Relaxed structures from a DFT study of H2S adsorbed on AlN(0001), with NH2 on three in four of the top Al atoms and NH3 on the rest

They can include metastable forms and reference structures, such as a clean host or a free molecule. Learned potentials proposed many of the starting structures, and made any amorphous part.

A slab (Al48H38N60S), relaxed in r2SCAN+rVV10 with the first 57 atoms held:
147
Lattice="10.7517 0 0 -5.3759 9.3113 0 0 0 29" pbc="T T F"
H 1.787 0.009 5
H -0.886 1.552 5
H 1.786 3.095 5
H 7.163 3.113 5
H 4.49 4.656 5
H 1.787 6.216 5
H 7.163 6.199 5
H -0.885 7.759 5
H 1.787 9.303 5
N 7.169 0.002 6.022
N 4.48 1.552 6.023
N 9.854 1.552 6.022
N 1.793 3.106 6.022
N 7.169 3.103 6.022
N -0.896 4.656 6.023
N 4.478 4.656 6.022
N -3.583 6.209 6.023
N 1.793 6.206 6.022
N -0.897 7.76 6.023
N 4.48 7.759 6.023
N -3.583 9.31 6.023
Al 3.621 0.063 6.587
Al 0.896 1.552 6.617
Al 6.199 1.552 6.587
Al 3.62 3.041 6.587
Al -1.755 3.167 6.587
Al 0.823 4.656 6.587
Al 6.272 4.656 6.617
Al -1.755 6.144 6.587
Al 3.62 6.271 6.587
Al 0.896 7.76 6.617
Al 6.199 7.759 6.587
Al 3.621 9.248 6.587
N 3.584 0 8.482
N 8.96 0 8.482
N 0.896 1.552 8.482
N 6.272 1.552 8.482
N -1.792 3.104 8.482
N 3.584 3.104 8.482
N 0.896 4.656 8.482
N 6.272 4.656 8.482
N -1.792 6.207 8.482
N 3.584 6.207 8.482
N -4.48 7.759 8.482
N 0.896 7.759 8.482
Al 1.792 0 9.07
Al 7.168 0 9.07
Al -0.896 1.552 9.07
Al 4.48 1.552 9.07
Al 1.792 3.104 9.07
Al 7.168 3.104 9.07
Al -0.896 4.656 9.07
Al 4.48 4.656 9.07
Al -3.584 6.207 9.07
Al 1.792 6.207 9.07
Al -0.896 7.759 9.07
Al 4.48 7.759 9.07
N 1.791 0.007 10.946
N 7.162 6.203 10.946
N -0.889 7.757 10.946
N -0.893 1.549 10.952
N 4.481 1.554 10.958
N 1.786 3.103 10.951
N 7.169 3.109 10.951
N -0.895 4.654 10.958
N 4.484 4.652 10.95
N 1.794 6.212 10.951
N 4.478 7.759 10.958
N 1.788 9.309 10.951
Al 8.954 0.003 11.567
Al 0.895 1.554 11.581
Al 6.28 1.556 11.565
Al 3.575 3.108 11.565
Al 8.96 3.097 11.568
Al 0.902 4.662 11.567
Al 6.27 4.654 11.583
Al -1.798 6.211 11.554
Al 3.585 6.198 11.567
Al -4.474 7.762 11.553
Al 0.898 7.759 11.583
Al -1.792 9.304 11.551
N 6.278 1.564 13.447
N 3.564 3.1 13.449
N -1.804 6.212 13.429
N -4.47 7.768 13.429
N -1.789 9.299 13.427
N 0.896 1.552 13.46
N -1.782 3.095 13.453
N 0.901 4.675 13.452
N 6.269 4.654 13.462
N 3.597 6.192 13.451
N 0.897 7.759 13.462
N 3.573 9.308 13.451
Al 4.478 1.547 13.958
Al -0.899 4.665 13.973
Al 4.488 7.757 13.969
Al 1.803 0.005 14.055
Al 7.155 0.005 14.089
Al 9.859 1.538 14.089
Al 1.768 3.11 14.085
Al 7.179 3.113 14.09
Al 4.484 4.631 14.089
Al 1.809 6.224 14.086
Al 7.16 6.212 14.064
Al -0.897 7.75 14.066
N 1.855 0.069 15.931
N 7.005 0.057 15.932
N 9.897 1.38 15.934
N 4.429 1.461 15.886
N 1.578 3.167 15.922
N 7.295 3.214 15.933
N 4.526 4.438 15.928
N -0.943 4.75 15.903
N 7.039 6.231 15.925
N 1.949 6.36 15.928
N -0.856 7.636 15.925
N 4.566 7.742 15.901
H 3.534 1.012 16.149
H 0.988 0.535 16.208
H 5.219 0.878 16.195
H -1.843 4.363 16.214
H 7.043 5.262 16.241
H -0.87 5.753 16.176
H 5.396 7.178 16.182
H 4.67 8.712 16.222
H 4.511 2.405 16.271
H -0.17 4.191 16.276
H 3.69 7.345 16.256
H -0.035 8.141 16.255
H -3.601 8.455 16.34
H 7.177 0.919 16.428
H 9.061 1.103 16.426
H 7.96 2.64 16.429
H 1.771 4.046 16.383
H 3.679 4.162 16.406
H 2.591 5.739 16.401
H -2.922 6.642 16.407
H -1.626 8.077 16.414
H -0.348 2.079 16.462
H 1.881 2.422 16.534
H 6.441 3.308 16.468
H 5.041 5.077 16.518
H 1.128 6.485 16.506
H 1.962 8.578 16.468
H 2.487 0.668 17.896
S 2.963 1.239 19.036
H 1.807 1.042 19.689

A slab (Al48H38N60S), relaxed in r2SCAN+rVV10 with the first 57 atoms held:
147
Lattice="10.7517 0 0 -5.3759 9.3113 0 0 0 29" pbc="T T F"
H 1.787 0.009 5
H -0.886 1.552 5
H 1.786 3.095 5
H 7.163 3.113 5
H 4.49 4.656 5
H 1.787 6.216 5
H 7.163 6.199 5
H -0.885 7.759 5
H 1.787 9.303 5
N 7.169 0.002 6.022
N 4.48 1.552 6.023
N 9.854 1.552 6.022
N 1.793 3.106 6.022
N 7.169 3.103 6.022
N -0.896 4.656 6.023
N 4.478 4.656 6.022
N -3.583 6.209 6.023
N 1.793 6.206 6.022
N -0.897 7.76 6.023
N 4.48 7.759 6.023
N -3.583 9.31 6.023
Al 3.621 0.063 6.587
Al 0.896 1.552 6.617
Al 6.199 1.552 6.587
Al 3.62 3.041 6.587
Al -1.755 3.167 6.587
Al 0.823 4.656 6.587
Al 6.272 4.656 6.617
Al -1.755 6.144 6.587
Al 3.62 6.271 6.587
Al 0.896 7.76 6.617
Al 6.199 7.759 6.587
Al 3.621 9.248 6.587
N 3.584 0 8.482
N 8.96 0 8.482
N 0.896 1.552 8.482
N 6.272 1.552 8.482
N -1.792 3.104 8.482
N 3.584 3.104 8.482
N 0.896 4.656 8.482
N 6.272 4.656 8.482
N -1.792 6.207 8.482
N 3.584 6.207 8.482
N -4.48 7.759 8.482
N 0.896 7.759 8.482
Al 1.792 0 9.07
Al 7.168 0 9.07
Al -0.896 1.552 9.07
Al 4.48 1.552 9.07
Al 1.792 3.104 9.07
Al 7.168 3.104 9.07
Al -0.896 4.656 9.07
Al 4.48 4.656 9.07
Al -3.584 6.207 9.07
Al 1.792 6.207 9.07
Al -0.896 7.759 9.07
Al 4.48 7.759 9.07
N 1.791 0.007 10.946
N 7.162 6.203 10.946
N -0.89 7.757 10.946
N -0.892 1.548 10.951
N 4.48 1.554 10.958
N 1.787 3.103 10.95
N 7.168 3.108 10.951
N -0.895 4.654 10.958
N 4.483 4.652 10.951
N 1.794 6.213 10.951
N 4.478 7.759 10.958
N 1.788 9.31 10.952
Al 8.954 0.003 11.568
Al 0.895 1.554 11.583
Al 6.278 1.556 11.567
Al 3.576 3.107 11.567
Al 8.96 3.096 11.565
Al 0.904 4.661 11.565
Al 6.271 4.654 11.583
Al -1.798 6.212 11.551
Al 3.586 6.199 11.567
Al -4.474 7.763 11.554
Al 0.898 7.759 11.581
Al -1.793 9.305 11.553
N -1.784 3.094 13.448
N 0.903 4.675 13.449
N -1.804 6.211 13.427
N -4.47 7.768 13.429
N -1.79 9.299 13.428
N 0.896 1.555 13.462
N 6.275 1.564 13.452
N 3.564 3.1 13.452
N 6.271 4.655 13.462
N 3.598 6.194 13.452
N 0.896 7.759 13.46
N 3.572 9.308 13.452
Al 4.474 1.546 13.97
Al -0.898 4.661 13.96
Al 4.489 7.758 13.973
Al 1.8 0.005 14.064
Al 7.155 0.005 14.09
Al 9.858 1.538 14.09
Al 1.768 3.112 14.088
Al 7.179 3.113 14.088
Al 4.486 4.633 14.086
Al 1.809 6.225 14.084
Al 7.16 6.214 14.065
Al -0.898 7.748 14.056
N 7 0.048 15.934
N 1.877 0.102 15.924
N 9.885 1.387 15.932
N 4.42 1.488 15.902
N 1.581 3.172 15.928
N 7.299 3.219 15.933
N 4.534 4.446 15.928
N -0.951 4.739 15.888
N 7.045 6.236 15.926
N 1.95 6.362 15.923
N -0.867 7.674 15.93
N 4.586 7.754 15.903
H 1.036 0.582 16.241
H 5.207 0.913 16.226
H 3.517 1.05 16.182
H -1.852 4.342 16.189
H -0.892 5.733 16.169
H 5.42 7.191 16.177
H -0.03 8.193 16.203
H 4.701 8.727 16.213
H 4.513 2.445 16.258
H -0.176 4.192 16.273
H 7.074 5.272 16.253
H 3.717 7.364 16.279
H -1.627 8.209 16.34
H 7.173 0.906 16.435
H 9.058 1.093 16.428
H 7.949 2.624 16.423
H 1.763 4.043 16.406
H 3.675 4.201 16.401
H 2.613 5.755 16.385
H -2.93 6.682 16.401
H -3.536 8.524 16.41
H -0.357 2.076 16.47
H 1.879 2.407 16.518
H 6.442 3.32 16.462
H 5.052 5.095 16.505
H 1.144 6.458 16.525
H 1.971 8.566 16.46
H -0.628 6.914 17.923
H -1.291 5.484 19.06
S -0.318 6.404 19.146

A slab (Al48H38N60S), relaxed in r2SCAN+rVV10 with the first 57 atoms held:
147
Lattice="10.7517 0 0 -5.3759 9.3113 0 0 0 29" pbc="T T F"
H 1.787 0.009 5
H -0.886 1.552 5
H 1.786 3.095 5
H 7.163 3.113 5
H 4.49 4.656 5
H 1.787 6.216 5
H 7.163 6.199 5
H -0.885 7.759 5
H 1.787 9.303 5
N 7.169 0.002 6.022
N 4.48 1.552 6.023
N 9.854 1.552 6.022
N 1.793 3.106 6.022
N 7.169 3.103 6.022
N -0.896 4.656 6.023
N 4.478 4.656 6.022
N -3.583 6.209 6.023
N 1.793 6.206 6.022
N -0.897 7.76 6.023
N 4.48 7.759 6.023
N -3.583 9.31 6.023
Al 3.621 0.063 6.587
Al 0.896 1.552 6.617
Al 6.199 1.552 6.587
Al 3.62 3.041 6.587
Al -1.755 3.167 6.587
Al 0.823 4.656 6.587
Al 6.272 4.656 6.617
Al -1.755 6.144 6.587
Al 3.62 6.271 6.587
Al 0.896 7.76 6.617
Al 6.199 7.759 6.587
Al 3.621 9.248 6.587
N 3.584 0 8.482
N 8.96 0 8.482
N 0.896 1.552 8.482
N 6.272 1.552 8.482
N -1.792 3.104 8.482
N 3.584 3.104 8.482
N 0.896 4.656 8.482
N 6.272 4.656 8.482
N -1.792 6.207 8.482
N 3.584 6.207 8.482
N -4.48 7.759 8.482
N 0.896 7.759 8.482
Al 1.792 0 9.07
Al 7.168 0 9.07
Al -0.896 1.552 9.07
Al 4.48 1.552 9.07
Al 1.792 3.104 9.07
Al 7.168 3.104 9.07
Al -0.896 4.656 9.07
Al 4.48 4.656 9.07
Al -3.584 6.207 9.07
Al 1.792 6.207 9.07
Al -0.896 7.759 9.07
Al 4.48 7.759 9.07
N 1.791 0.007 10.946
N 7.162 6.203 10.946
N -0.89 7.757 10.945
N -0.892 1.549 10.951
N 4.48 1.554 10.957
N 1.787 3.103 10.951
N 7.169 3.109 10.951
N -0.894 4.654 10.958
N 4.484 4.652 10.952
N 1.794 6.212 10.951
N 4.478 7.759 10.958
N 1.788 9.31 10.951
Al 8.955 0.003 11.566
Al 0.895 1.554 11.583
Al 6.278 1.557 11.564
Al 3.576 3.107 11.566
Al 8.96 3.097 11.567
Al 0.903 4.661 11.567
Al 6.271 4.654 11.583
Al -1.798 6.211 11.553
Al 3.586 6.199 11.568
Al -4.473 7.763 11.554
Al 0.897 7.758 11.58
Al -1.792 9.304 11.553
N 6.274 1.565 13.446
N -1.804 6.211 13.428
N -4.47 7.769 13.43
N -1.788 9.299 13.427
N 0.896 1.554 13.462
N -1.783 3.095 13.451
N 3.565 3.1 13.452
N 0.902 4.675 13.453
N 6.271 4.654 13.462
N 3.598 6.194 13.454
N 0.897 7.757 13.458
N 3.573 9.308 13.45
Al 4.475 1.545 13.967
Al -0.9 4.664 13.97
Al 4.489 7.759 13.974
Al 1.802 0.005 14.065
Al 7.153 0.006 14.075
Al 9.857 1.538 14.091
Al 1.769 3.111 14.085
Al 7.179 3.112 14.091
Al 4.486 4.632 14.086
Al 1.809 6.225 14.086
Al 7.16 6.213 14.064
Al -0.897 7.748 14.062
N 6.998 0.042 15.921
N 1.887 0.101 15.926
N 9.906 1.396 15.934
N 4.434 1.471 15.899
N 1.588 3.17 15.928
N 7.295 3.211 15.934
N 4.535 4.445 15.929
N -0.942 4.747 15.902
N 7.043 6.23 15.925
N 1.946 6.362 15.928
N -0.851 7.637 15.925
N 4.593 7.759 15.905
H 1.04 0.569 16.246
H 5.23 0.895 16.204
H 3.534 1.024 16.177
H -1.839 4.352 16.211
H 7.065 5.262 16.242
H -0.875 5.75 16.176
H 5.43 7.199 16.176
H -0.024 8.147 16.235
H 4.706 8.733 16.213
H 4.525 2.424 16.264
H -0.166 4.191 16.273
H 3.732 7.368 16.295
H 7.239 0.891 16.411
H -0.302 2.084 16.439
H 7.953 2.637 16.439
H 1.791 4.047 16.387
H 3.678 4.198 16.402
H 2.608 5.768 16.405
H -2.923 6.658 16.399
H -1.616 8.11 16.392
H -3.516 8.517 16.4
H 1.991 8.542 16.403
H 9.097 1.134 16.475
H 1.911 2.409 16.51
H 6.44 3.313 16.465
H 5.053 5.097 16.503
H 1.126 6.477 16.509
H 1.387 9.099 18.816
S 2.697 9.276 19.042
H 7.902 0.008 20.373
